Relaxed structures from a DFT study of an adlayer of C6H6 on Si/Ti-terminated Ti5Si3(0001)

They can include metastable forms and reference structures, such as a clean host or a free molecule. Learned potentials proposed many of the starting structures, and made any amorphous part.

A slab (C6H6Si36Ti54, net moment 2.1 μB), relaxed in rev-vdW-DF2 with the first 48 atoms held:
102
Lattice="12.894 0 0 -6.447 11.1665 0 0 0 25" pbc="T T F"
Si 6.447 0.807 6
Si 2.525 1.458 6
Si 10.369 1.458 6
Ti 0 1.858 6
Ti 4.838 2.793 6
Ti 8.056 2.793 6
Si 0 4.529 6
Si 3.922 5.18 6
Si 8.972 5.18 6
Ti 6.447 5.58 6
Ti -1.609 6.515 6
Ti 1.609 6.515 6
Si 6.447 8.251 6
Si -2.525 8.902 6
Si 2.525 8.902 6
Ti 0 9.303 6
Ti -4.838 10.237 6
Ti 4.838 10.237 6
Ti 4.298 0 7.276
Ti 8.596 0 7.276
Ti -2.149 3.722 7.276
Ti 2.149 3.722 7.276
Ti -4.298 7.444 7.276
Ti 4.298 7.444 7.276
Ti 1.609 0.929 8.552
Ti 11.285 0.929 8.552
Ti 6.447 1.864 8.552
Si 3.922 2.264 8.552
Si 8.972 2.264 8.552
Si 0 2.915 8.552
Ti 4.838 4.651 8.552
Ti 8.056 4.651 8.552
Ti 0 5.586 8.552
Si -2.525 5.987 8.552
Si 2.525 5.987 8.552
Si 6.447 6.637 8.552
Ti -1.609 8.373 8.552
Ti 1.609 8.373 8.552
Ti 6.447 9.308 8.552
Si -3.922 9.709 8.552
Si 3.922 9.709 8.552
Si 0 10.36 8.552
Ti 4.298 0 9.829
Ti 8.596 0 9.829
Ti -2.149 3.722 9.829
Ti 2.149 3.722 9.829
Ti -4.298 7.444 9.829
Ti 4.298 7.444 9.829
Ti -1.581 6.532 11.002
Ti 1.582 6.531 11.002
Ti -0.001 9.27 11.002
Si 6.447 0.755 11.132
Si 2.54 1.467 11.063
Si 10.353 1.467 11.063
Ti 0 1.821 11.075
Ti 4.862 2.807 11.092
Ti 8.032 2.807 11.091
Si 0 4.493 11.149
Si 3.878 5.205 11.131
Si 9.017 5.206 11.132
Ti 6.447 5.553 11.092
Si 6.447 8.233 11.063
Si -2.558 8.921 11.149
Si 2.556 8.92 11.149
Ti -4.872 10.257 11.074
Ti 4.87 10.256 11.075
Ti 4.237 0.048 12.533
Ti 8.657 0.046 12.533
Ti 2.159 3.646 12.533
Ti 10.735 3.646 12.533
Ti 4.369 7.474 12.533
Ti 8.524 7.474 12.533
Ti 1.621 0.936 13.461
Ti 11.275 0.935 13.459
Ti 6.447 1.896 13.472
Ti 4.864 4.636 13.473
Ti 8.029 4.635 13.472
Si -2.583 5.953 13.463
Si 2.583 5.953 13.463
Ti 6.447 9.295 13.46
Si 0 10.427 13.463
Ti 0 5.736 13.614
Ti -1.482 8.3 13.613
Ti 1.479 8.299 13.614
Si 0 2.894 13.661
Si -3.942 9.72 13.659
Si 3.941 9.72 13.661
Si 3.966 2.29 13.752
Si 8.928 2.29 13.751
Si 6.447 6.587 13.752
C -1.238 6.733 15.744
C 1.232 6.733 15.743
C -0.003 8.872 15.744
C -0.003 6.003 15.809
C -1.253 8.168 15.807
C 1.247 8.168 15.809
H -2.146 6.209 16.045
H 2.14 6.209 16.046
H -0.003 9.921 16.045
H -0.003 4.965 16.153
H -2.151 8.686 16.154
H 2.145 8.687 16.154

A slab (C6H6Si36Ti54, net moment 2 μB), relaxed in rev-vdW-DF2 with the first 48 atoms held:
102
Lattice="12.894 0 0 -6.447 11.1665 0 0 0 25" pbc="T T F"
Si 6.447 0.807 6
Si 2.525 1.458 6
Si 10.369 1.458 6
Ti 0 1.858 6
Ti 4.838 2.793 6
Ti 8.056 2.793 6
Si 0 4.529 6
Si 3.922 5.18 6
Si 8.972 5.18 6
Ti 6.447 5.58 6
Ti -1.609 6.515 6
Ti 1.609 6.515 6
Si 6.447 8.251 6
Si -2.525 8.902 6
Si 2.525 8.902 6
Ti 0 9.303 6
Ti -4.838 10.237 6
Ti 4.838 10.237 6
Ti 4.298 0 7.276
Ti 8.596 0 7.276
Ti -2.149 3.722 7.276
Ti 2.149 3.722 7.276
Ti -4.298 7.444 7.276
Ti 4.298 7.444 7.276
Ti 1.609 0.929 8.552
Ti 11.285 0.929 8.552
Ti 6.447 1.864 8.552
Si 3.922 2.264 8.552
Si 8.972 2.264 8.552
Si 0 2.915 8.552
Ti 4.838 4.651 8.552
Ti 8.056 4.651 8.552
Ti 0 5.586 8.552
Si -2.525 5.987 8.552
Si 2.525 5.987 8.552
Si 6.447 6.637 8.552
Ti -1.609 8.373 8.552
Ti 1.609 8.373 8.552
Ti 6.447 9.308 8.552
Si -3.922 9.709 8.552
Si 3.922 9.709 8.552
Si 0 10.36 8.552
Ti 4.298 0 9.829
Ti 8.596 0 9.829
Ti -2.149 3.722 9.829
Ti 2.149 3.722 9.829
Ti -4.298 7.444 9.829
Ti 4.298 7.444 9.829
Ti -1.581 6.537 11.007
Ti 1.581 6.536 11.007
Si 6.447 0.756 11.115
Si 2.542 1.468 11.061
Si 10.35 1.469 11.063
Ti -0.001 1.828 11.082
Ti 4.858 2.813 11.095
Ti 8.036 2.813 11.094
Si 0 4.5 11.132
Si 3.873 5.213 11.146
Si 9.02 5.213 11.146
Ti 6.447 5.551 11.086
Si 6.447 8.236 11.062
Si -2.565 8.927 11.135
Si 2.562 8.926 11.135
Ti -0.001 9.246 11.063
Ti -4.872 10.262 11.072
Ti 4.869 10.262 11.074
Ti 4.248 0.048 12.53
Ti 8.645 0.043 12.532
Ti 2.152 3.644 12.53
Ti 10.742 3.646 12.53
Ti 4.363 7.495 12.533
Ti 8.529 7.493 12.533
Si -2.608 5.938 13.419
Si 2.61 5.936 13.416
Ti 1.619 0.957 13.459
Ti 11.272 0.958 13.46
Ti 6.447 1.899 13.45
Ti 4.878 4.637 13.481
Ti 8.016 4.638 13.48
Ti -0.001 5.792 13.512
Ti 6.447 9.303 13.46
Si -0.001 10.383 13.507
Ti -1.608 8.331 13.595
Ti 1.604 8.325 13.596
Si 8.925 2.293 13.748
Si 0 2.92 13.688
Si 6.446 6.602 13.738
Si -3.954 9.744 13.669
Si 3.954 9.744 13.674
Si 3.969 2.293 13.752
C -0.753 6.922 15.495
C 0.713 6.908 15.486
H -1.258 6.01 15.837
H 1.201 5.98 15.811
C 1.432 8.122 15.82
C -1.441 8.156 15.816
C 0.738 9.339 15.842
C -0.715 9.357 15.831
H -2.486 8.132 16.132
H 2.477 8.068 16.131
H -1.223 10.283 16.103
H 1.267 10.253 16.115

A slab (C6H6Si36Ti54, net moment 2 μB), relaxed in rev-vdW-DF2 with the first 48 atoms held:
102
Lattice="12.894 0 0 -6.447 11.1665 0 0 0 25" pbc="T T F"
Si 6.447 0.807 6
Si 2.525 1.458 6
Si 10.369 1.458 6
Ti 0 1.858 6
Ti 4.838 2.793 6
Ti 8.056 2.793 6
Si 0 4.529 6
Si 3.922 5.18 6
Si 8.972 5.18 6
Ti 6.447 5.58 6
Ti -1.609 6.515 6
Ti 1.609 6.515 6
Si 6.447 8.251 6
Si -2.525 8.902 6
Si 2.525 8.902 6
Ti 0 9.303 6
Ti -4.838 10.237 6
Ti 4.838 10.237 6
Ti 4.298 0 7.276
Ti 8.596 0 7.276
Ti -2.149 3.722 7.276
Ti 2.149 3.722 7.276
Ti -4.298 7.444 7.276
Ti 4.298 7.444 7.276
Ti 1.609 0.929 8.552
Ti 11.285 0.929 8.552
Ti 6.447 1.864 8.552
Si 3.922 2.264 8.552
Si 8.972 2.264 8.552
Si 0 2.915 8.552
Ti 4.838 4.651 8.552
Ti 8.056 4.651 8.552
Ti 0 5.586 8.552
Si -2.525 5.987 8.552
Si 2.525 5.987 8.552
Si 6.447 6.637 8.552
Ti -1.609 8.373 8.552
Ti 1.609 8.373 8.552
Ti 6.447 9.308 8.552
Si -3.922 9.709 8.552
Si 3.922 9.709 8.552
Si 0 10.36 8.552
Ti 4.298 0 9.829
Ti 8.596 0 9.829
Ti -2.149 3.722 9.829
Ti 2.149 3.722 9.829
Ti -4.298 7.444 9.829
Ti 4.298 7.444 9.829
Ti 1.576 6.529 11.007
Ti -0.005 9.267 11.007
Si 6.443 0.748 11.147
Si 2.538 1.465 11.062
Si 10.35 1.468 11.062
Ti -0.005 1.818 11.074
Ti 4.864 2.808 11.086
Ti 8.029 2.8 11.094
Si -0.002 4.484 11.135
Si 3.869 5.206 11.146
Si 9.016 5.205 11.116
Ti 6.44 5.553 11.095
Ti -1.561 6.543 11.062
Si 6.447 8.231 11.062
Si -2.566 8.923 11.136
Si 2.55 8.916 11.132
Ti -4.876 10.254 11.072
Ti 4.864 10.253 11.082
Ti 4.222 0.033 12.533
Ti 8.662 0.041 12.53
Ti 2.138 3.64 12.533
Ti 10.731 3.656 12.532
Ti 4.368 7.48 12.53
Ti 8.53 7.464 12.531
Si 2.611 5.938 13.417
Si 0.001 10.457 13.417
Ti 1.614 0.931 13.461
Ti 11.255 0.924 13.46
Ti 6.439 1.906 13.48
Ti 4.87 4.623 13.48
Ti 8.027 4.633 13.451
Si -2.546 5.975 13.504
Ti 1.434 8.272 13.511
Ti 6.428 9.286 13.46
Ti 0.039 5.614 13.595
Ti -1.567 8.392 13.594
Si 3.953 2.282 13.737
Si 8.924 2.29 13.75
Si -0.014 2.869 13.674
Si -3.967 9.718 13.671
Si 3.917 9.706 13.688
Si 6.446 6.582 13.752
C 0.827 7.082 15.488
C 0.092 8.351 15.491
C -1.278 5.866 15.844
C 0.123 5.859 15.818
C -2.008 7.122 15.838
H 1.874 7.114 15.816
C -1.32 8.344 15.816
H 0.639 9.241 15.827
H -1.813 4.956 16.119
H 0.683 4.975 16.128
H -3.064 7.108 16.109
H -1.812 9.268 16.128

A slab (C6H6Si36Ti54, net moment 1.5 μB), relaxed in rev-vdW-DF2 with the first 48 atoms held:
102
Lattice="12.894 0 0 -6.447 11.1665 0 0 0 25" pbc="T T F"
Si 6.447 0.807 6
Si 2.525 1.458 6
Si 10.369 1.458 6
Ti 0 1.858 6
Ti 4.838 2.793 6
Ti 8.056 2.793 6
Si 0 4.529 6
Si 3.922 5.18 6
Si 8.972 5.18 6
Ti 6.447 5.58 6
Ti -1.609 6.515 6
Ti 1.609 6.515 6
Si 6.447 8.251 6
Si -2.525 8.902 6
Si 2.525 8.902 6
Ti 0 9.303 6
Ti -4.838 10.237 6
Ti 4.838 10.237 6
Ti 4.298 0 7.276
Ti 8.596 0 7.276
Ti -2.149 3.722 7.276
Ti 2.149 3.722 7.276
Ti -4.298 7.444 7.276
Ti 4.298 7.444 7.276
Ti 1.609 0.929 8.552
Ti 11.285 0.929 8.552
Ti 6.447 1.864 8.552
Si 3.922 2.264 8.552
Si 8.972 2.264 8.552
Si 0 2.915 8.552
Ti 4.838 4.651 8.552
Ti 8.056 4.651 8.552
Ti 0 5.586 8.552
Si -2.525 5.987 8.552
Si 2.525 5.987 8.552
Si 6.447 6.637 8.552
Ti -1.609 8.373 8.552
Ti 1.609 8.373 8.552
Ti 6.447 9.308 8.552
Si -3.922 9.709 8.552
Si 3.922 9.709 8.552
Si 0 10.36 8.552
Ti 4.298 0 9.829
Ti 8.596 0 9.829
Ti -2.149 3.722 9.829
Ti 2.149 3.722 9.829
Ti -4.298 7.444 9.829
Ti 4.298 7.444 9.829
Ti 8.024 2.807 11.007
Ti 6.442 5.545 11.007
Si 6.445 0.763 11.136
Si 2.569 1.483 11.116
Si 10.316 1.484 11.146
Ti -0.008 1.831 11.095
Ti 4.886 2.822 11.062
Si -0.001 4.509 11.061
Si 3.88 5.202 11.135
Si 8.997 5.194 11.133
Ti -1.584 6.531 11.082
Ti 1.57 6.532 11.071
Si 6.443 8.193 11.146
Si -2.544 8.913 11.063
Si 2.537 8.91 11.062
Ti -0.006 9.264 11.073
Ti -4.865 10.245 11.094
Ti 4.863 10.252 11.086
Ti 2.082 3.741 12.53
Ti -2.079 3.757 12.53
Ti -4.234 7.486 12.53
Ti 4.222 7.479 12.533
Ti -2.163 11.102 12.532
Ti 2.138 11.085 12.533
Si 9.057 2.216 13.418
Si 6.447 6.736 13.417
Ti 1.58 0.912 13.451
Ti 11.316 0.902 13.481
Si 3.901 2.255 13.505
Ti 7.878 4.549 13.512
Ti -0.02 5.564 13.459
Ti -1.639 8.369 13.46
Ti 1.613 8.376 13.461
Ti 6.439 9.351 13.48
Ti 6.485 1.893 13.597
Ti 4.875 4.673 13.594
Si -2.531 5.983 13.687
Si 2.478 5.997 13.668
Si -3.97 9.735 13.75
Si 3.952 9.727 13.738
Si -0.015 10.315 13.674
Si -0.001 2.86 13.753
C 7.264 3.368 15.488
C 6.525 4.635 15.493
C 5.162 2.145 15.84
C 6.564 2.143 15.819
C 4.428 3.398 15.831
H 8.311 3.404 15.816
C 5.113 4.623 15.814
H 7.068 5.527 15.83
H 4.629 1.233 16.114
H 7.126 1.261 16.132
H 3.372 3.382 16.103
H 4.617 5.544 16.126

A slab (C12H12Si36Ti54, net moment 1.5 μB), relaxed in rev-vdW-DF2 with the first 48 atoms held:
114
Lattice="12.894 0 0 -6.447 11.1665 0 0 0 25" pbc="T T F"
Si 6.447 0.807 6
Si 2.525 1.458 6
Si 10.369 1.458 6
Ti 0 1.858 6
Ti 4.838 2.793 6
Ti 8.056 2.793 6
Si 0 4.529 6
Si 3.922 5.18 6
Si 8.972 5.18 6
Ti 6.447 5.58 6
Ti -1.609 6.515 6
Ti 1.609 6.515 6
Si 6.447 8.251 6
Si -2.525 8.902 6
Si 2.525 8.902 6
Ti 0 9.303 6
Ti -4.838 10.237 6
Ti 4.838 10.237 6
Ti 4.298 0 7.276
Ti 8.596 0 7.276
Ti -2.149 3.722 7.276
Ti 2.149 3.722 7.276
Ti -4.298 7.444 7.276
Ti 4.298 7.444 7.276
Ti 1.609 0.929 8.552
Ti 11.285 0.929 8.552
Ti 6.447 1.864 8.552
Si 3.922 2.264 8.552
Si 8.972 2.264 8.552
Si 0 2.915 8.552
Ti 4.838 4.651 8.552
Ti 8.056 4.651 8.552
Ti 0 5.586 8.552
Si -2.525 5.987 8.552
Si 2.525 5.987 8.552
Si 6.447 6.637 8.552
Ti -1.609 8.373 8.552
Ti 1.609 8.373 8.552
Ti 6.447 9.308 8.552
Si -3.922 9.709 8.552
Si 3.922 9.709 8.552
Si 0 10.36 8.552
Ti 4.298 0 9.829
Ti 8.596 0 9.829
Ti -2.149 3.722 9.829
Ti 2.149 3.722 9.829
Ti -4.298 7.444 9.829
Ti 4.298 7.444 9.829
Ti 0 1.826 11.005
Ti -1.585 6.529 11.003
Ti 1.585 6.529 11.003
Ti 0 9.274 11.004
Ti -4.867 10.254 11.005
Ti 4.865 10.253 11.005
Si 6.447 0.763 11.119
Si 2.531 1.462 11.085
Si 10.362 1.462 11.085
Ti 4.862 2.807 11.099
Ti 8.032 2.807 11.099
Si 3.884 5.202 11.12
Si 9.009 5.201 11.12
Ti 6.447 5.553 11.099
Si 6.447 8.244 11.085
Si 0 4.478 11.184
Si -2.57 8.928 11.184
Si 2.569 8.928 11.184
Ti 4.26 0.102 12.523
Ti 8.634 0.103 12.523
Ti 2.219 3.638 12.523
Ti 10.675 3.638 12.523
Ti 4.406 7.426 12.523
Ti 8.488 7.426 12.523
Ti 6.447 1.873 13.476
Si 0 3.015 13.484
Ti 4.847 4.646 13.475
Ti 8.048 4.647 13.476
Si -2.58 5.955 13.461
Si 2.581 5.954 13.461
Si -3.835 9.658 13.484
Si 3.835 9.659 13.484
Si 0 10.423 13.461
Ti 11.423 0.849 13.607
Ti 1.474 0.851 13.611
Ti 0.001 5.75 13.614
Ti -1.467 8.292 13.615
Ti 1.468 8.291 13.614
Ti 6.447 9.465 13.611
Si 3.975 2.295 13.79
Si 8.918 2.296 13.791
Si 6.447 6.576 13.791
C 0 1.425 15.74
C -1.235 6.731 15.735
C 1.238 6.73 15.733
C 0.001 8.871 15.734
C -5.214 10.454 15.741
C 5.213 10.455 15.739
C 1.25 0.722 15.812
C 11.643 0.722 15.81
C 0.001 5.998 15.805
C -1.251 8.167 15.806
C 1.253 8.167 15.805
C 6.446 9.723 15.812
H -0.001 2.473 16.044
H -2.142 6.207 16.043
H 2.145 6.207 16.041
H -4.306 9.93 16.045
H 0.002 9.918 16.042
H 4.304 9.931 16.043
H 2.143 1.238 16.172
H 10.749 1.238 16.169
H 0.001 4.972 16.182
H -2.139 8.68 16.183
H 2.142 8.68 16.183
H 6.446 8.692 16.173

A slab (C12H12Si36Ti54, net moment 1.6 μB), relaxed in rev-vdW-DF2 with the first 48 atoms held:
114
Lattice="12.894 0 0 -6.447 11.1665 0 0 0 25" pbc="T T F"
Si 6.447 0.807 6
Si 2.525 1.458 6
Si 10.369 1.458 6
Ti 0 1.858 6
Ti 4.838 2.793 6
Ti 8.056 2.793 6
Si 0 4.529 6
Si 3.922 5.18 6
Si 8.972 5.18 6
Ti 6.447 5.58 6
Ti -1.609 6.515 6
Ti 1.609 6.515 6
Si 6.447 8.251 6
Si -2.525 8.902 6
Si 2.525 8.902 6
Ti 0 9.303 6
Ti -4.838 10.237 6
Ti 4.838 10.237 6
Ti 4.298 0 7.276
Ti 8.596 0 7.276
Ti -2.149 3.722 7.276
Ti 2.149 3.722 7.276
Ti -4.298 7.444 7.276
Ti 4.298 7.444 7.276
Ti 1.609 0.929 8.552
Ti 11.285 0.929 8.552
Ti 6.447 1.864 8.552
Si 3.922 2.264 8.552
Si 8.972 2.264 8.552
Si 0 2.915 8.552
Ti 4.838 4.651 8.552
Ti 8.056 4.651 8.552
Ti 0 5.586 8.552
Si -2.525 5.987 8.552
Si 2.525 5.987 8.552
Si 6.447 6.637 8.552
Ti -1.609 8.373 8.552
Ti 1.609 8.373 8.552
Ti 6.447 9.308 8.552
Si -3.922 9.709 8.552
Si 3.922 9.709 8.552
Si 0 10.36 8.552
Ti 4.298 0 9.829
Ti 8.596 0 9.829
Ti -2.149 3.722 9.829
Ti 2.149 3.722 9.829
Ti -4.298 7.444 9.829
Ti 4.298 7.444 9.829
Ti 6.448 5.558 11.023
Ti 1.574 6.511 11.013
Ti -0.013 9.265 11.007
Si 2.547 1.468 11.082
Si 10.315 1.479 11.111
Ti -0.02 1.823 11.079
Ti 4.874 2.812 11.087
Ti 8.005 2.813 11.061
Si -0.004 4.485 11.115
Si 9.018 5.208 11.109
Ti -1.547 6.538 11.079
Si 6.442 8.207 11.112
Si -2.547 8.899 11.079
Si 2.524 8.898 11.079
Ti -4.867 10.233 11.084
Ti 4.859 10.252 11.113
Si 6.443 0.737 11.207
Si 3.87 5.205 11.197
Ti 2.087 3.662 12.531
Ti 10.751 3.699 12.527
Ti -4.282 7.497 12.519
Ti 4.262 7.537 12.525
Ti -2.246 11.073 12.491
Ti 2.212 11.082 12.525
Ti 1.509 0.878 13.394
Ti 7.956 4.62 13.416
Si 2.621 5.916 13.433
Si -0.017 10.446 13.424
Ti 11.247 0.921 13.486
Si 3.86 2.175 13.542
Si 8.962 2.214 13.539
Si -2.569 5.96 13.542
Si 6.427 6.674 13.501
Ti 1.377 8.221 13.471
Ti 6.42 9.296 13.489
Ti 4.933 4.579 13.569
Ti 0.028 5.586 13.605
Ti -1.585 8.374 13.592
Ti 6.416 1.872 13.672
Si -0.033 2.86 13.719
Si -4 9.723 13.766
Si 3.941 9.718 13.805
C 6.709 3.983 15.332
H 7.522 4.734 15.498
C 0.815 7.054 15.489
C 0.085 8.329 15.482
C 4.724 2.123 15.642
C 7.101 2.64 15.799
C 5.402 4.473 15.816
C 0.101 5.84 15.833
C -2.023 7.119 15.846
H 1.86 7.087 15.82
C -1.324 8.335 15.823
H 0.645 9.216 15.804
H 3.953 1.395 15.91
C 6.084 1.697 15.935
C 4.39 3.538 15.89
C -1.301 5.857 15.851
H -1.842 4.951 16.129
H 5.275 5.506 16.145
H -3.078 7.116 16.124
H -1.806 9.261 16.143
H 8.105 2.465 16.18
H 3.385 3.793 16.23
H 0.651 4.954 16.155
H 6.274 0.694 16.318

A slab (C12H12Si36Ti54, net moment 1 μB), relaxed in rev-vdW-DF2 with the first 48 atoms held:
114
Lattice="12.894 0 0 -6.447 11.1665 0 0 0 25" pbc="T T F"
Si 6.447 0.807 6
Si 2.525 1.458 6
Si 10.369 1.458 6
Ti 0 1.858 6
Ti 4.838 2.793 6
Ti 8.056 2.793 6
Si 0 4.529 6
Si 3.922 5.18 6
Si 8.972 5.18 6
Ti 6.447 5.58 6
Ti -1.609 6.515 6
Ti 1.609 6.515 6
Si 6.447 8.251 6
Si -2.525 8.902 6
Si 2.525 8.902 6
Ti 0 9.303 6
Ti -4.838 10.237 6
Ti 4.838 10.237 6
Ti 4.298 0 7.276
Ti 8.596 0 7.276
Ti -2.149 3.722 7.276
Ti 2.149 3.722 7.276
Ti -4.298 7.444 7.276
Ti 4.298 7.444 7.276
Ti 1.609 0.929 8.552
Ti 11.285 0.929 8.552
Ti 6.447 1.864 8.552
Si 3.922 2.264 8.552
Si 8.972 2.264 8.552
Si 0 2.915 8.552
Ti 4.838 4.651 8.552
Ti 8.056 4.651 8.552
Ti 0 5.586 8.552
Si -2.525 5.987 8.552
Si 2.525 5.987 8.552
Si 6.447 6.637 8.552
Ti -1.609 8.373 8.552
Ti 1.609 8.373 8.552
Ti 6.447 9.308 8.552
Si -3.922 9.709 8.552
Si 3.922 9.709 8.552
Si 0 10.36 8.552
Ti 4.298 0 9.829
Ti 8.596 0 9.829
Ti -2.149 3.722 9.829
Ti 2.149 3.722 9.829
Ti -4.298 7.444 9.829
Ti 4.298 7.444 9.829
Ti 4.865 2.817 11
Ti 8.028 2.818 11
Ti 6.447 5.552 11.012
Ti -4.86 10.256 11.006
Ti 4.861 10.256 11.006
Si 6.447 0.807 11.076
Ti 0 1.803 11.066
Si 0 4.485 11.101
Si 3.912 5.188 11.088
Si 8.982 5.187 11.089
Ti -1.587 6.536 11.1
Ti 1.588 6.536 11.099
Si -2.565 8.932 11.133
Si 2.564 8.931 11.133
Ti 0 9.278 11.096
Si 2.58 1.49 11.179
Si 10.314 1.491 11.181
Si 6.447 8.204 11.173
Ti -2.166 3.822 12.519
Ti 2.169 3.823 12.518
Ti -4.229 7.361 12.523
Ti 4.229 7.359 12.522
Ti -2.029 11.165 12.525
Ti 2.028 11.165 12.524
Si -3.837 9.665 13.412
Si 3.837 9.664 13.408
Si 3.852 2.24 13.476
Si 9.043 2.24 13.476
Si 0.001 2.934 13.51
Ti 0 5.59 13.458
Si 6.447 6.772 13.5
Ti -1.586 8.367 13.484
Ti 1.587 8.367 13.486
Ti 6.448 9.542 13.508
Ti 1.586 0.872 13.609
Ti 11.308 0.869 13.611
Ti 6.447 2.064 13.601
Ti 4.976 4.596 13.614
Ti 7.922 4.599 13.617
Si -2.467 6.017 13.788
Si 2.466 6.017 13.789
Si 0 10.304 13.799
C -5.7 10.631 15.502
C 5.724 10.621 15.498
C 5.214 3.033 15.733
C 7.681 3.031 15.734
C 1.439 0.696 15.827
C 11.456 0.671 15.834
C 0.715 1.899 15.845
C 6.447 2.299 15.803
C 5.199 4.468 15.817
C 7.699 4.466 15.82
C 6.449 5.168 15.76
H -5.197 9.717 15.842
H 5.233 9.696 15.826
C -0.737 1.885 15.856
H 4.306 2.507 16.034
H 8.589 2.504 16.035
H 10.411 0.617 16.146
H 2.483 0.664 16.143
H -1.26 2.805 16.123
H 1.223 2.827 16.111
H 6.45 6.216 16.066
H 6.446 1.267 16.163
H 4.305 4.982 16.179
H 8.593 4.979 16.181

A slab (C12H12Si36Ti54, net moment 0.5 μB), relaxed in rev-vdW-DF2 with the first 48 atoms held:
114
Lattice="12.894 0 0 -6.447 11.1665 0 0 0 25" pbc="T T F"
Si 6.447 0.807 6
Si 2.525 1.458 6
Si 10.369 1.458 6
Ti 0 1.858 6
Ti 4.838 2.793 6
Ti 8.056 2.793 6
Si 0 4.529 6
Si 3.922 5.18 6
Si 8.972 5.18 6
Ti 6.447 5.58 6
Ti -1.609 6.515 6
Ti 1.609 6.515 6
Si 6.447 8.251 6
Si -2.525 8.902 6
Si 2.525 8.902 6
Ti 0 9.303 6
Ti -4.838 10.237 6
Ti 4.838 10.237 6
Ti 4.298 0 7.276
Ti 8.596 0 7.276
Ti -2.149 3.722 7.276
Ti 2.149 3.722 7.276
Ti -4.298 7.444 7.276
Ti 4.298 7.444 7.276
Ti 1.609 0.929 8.552
Ti 11.285 0.929 8.552
Ti 6.447 1.864 8.552
Si 3.922 2.264 8.552
Si 8.972 2.264 8.552
Si 0 2.915 8.552
Ti 4.838 4.651 8.552
Ti 8.056 4.651 8.552
Ti 0 5.586 8.552
Si -2.525 5.987 8.552
Si 2.525 5.987 8.552
Si 6.447 6.637 8.552
Ti -1.609 8.373 8.552
Ti 1.609 8.373 8.552
Ti 6.447 9.308 8.552
Si -3.922 9.709 8.552
Si 3.922 9.709 8.552
Si 0 10.36 8.552
Ti 4.298 0 9.829
Ti 8.596 0 9.829
Ti -2.149 3.722 9.829
Ti 2.149 3.722 9.829
Ti -4.298 7.444 9.829
Ti 4.298 7.444 9.829
Ti 4.864 2.823 11.008
Ti 8.043 2.826 11.014
Ti 4.858 10.248 11.023
Si 6.45 0.809 11.079
Ti 0.002 1.817 11.087
Si 0.002 4.505 11.082
Si 3.914 5.201 11.079
Si 9.008 5.206 11.115
Ti 6.458 5.516 11.078
Ti -1.589 6.55 11.078
Ti 1.599 6.542 11.084
Si 6.445 8.197 11.109
Si -2.57 8.938 11.111
Si 2.561 8.929 11.112
Ti -0.002 9.277 11.114
Ti -4.881 10.272 11.061
Si 2.584 1.496 11.207
Si 10.322 1.491 11.197
Ti -2.128 3.806 12.531
Ti 2.182 3.854 12.491
Ti 4.261 7.404 12.519
Ti -4.275 7.451 12.527
Ti -2.044 11.153 12.524
Ti 2.051 11.152 12.525
Si 3.838 2.235 13.422
Si 9.082 2.216 13.435
Ti -0.006 5.7 13.394
Ti 6.424 9.412 13.416
Ti 6.463 2.14 13.472
Si 0.046 3.015 13.542
Si 6.448 6.689 13.542
Ti -1.62 8.411 13.486
Ti 1.606 8.403 13.489
Si -3.884 9.743 13.54
Si 3.88 9.708 13.5
Ti 11.396 0.883 13.569
Ti 4.849 4.629 13.593
Ti 8.07 4.628 13.606
Ti 1.586 0.952 13.672
Si -2.494 6.043 13.719
Si 2.473 6.047 13.766
Si 0.001 10.339 13.805
C 6.354 10.81 15.332
C 5.725 3.204 15.482
C 7.193 3.212 15.492
H 6.11 9.73 15.498
C 0.523 2.292 15.642
C 11.722 0.529 15.817
H 5.238 2.272 15.8
H 7.689 2.293 15.824
C 5.011 4.417 15.825
C 7.883 4.44 15.832
C 5.71 5.633 15.85
C 7.163 5.644 15.85
C -5.182 11.143 15.799
C 1.572 1.329 15.936
C -0.869 1.873 15.891
H 0.767 3.325 15.909
H 10.764 0.122 16.146
H 3.968 4.37 16.141
H 5.182 6.546 16.128
H 7.675 6.566 16.128
H 11.301 2.615 16.229
H 8.925 4.412 16.154
H -4.528 10.361 16.182
H 2.535 1.666 16.318
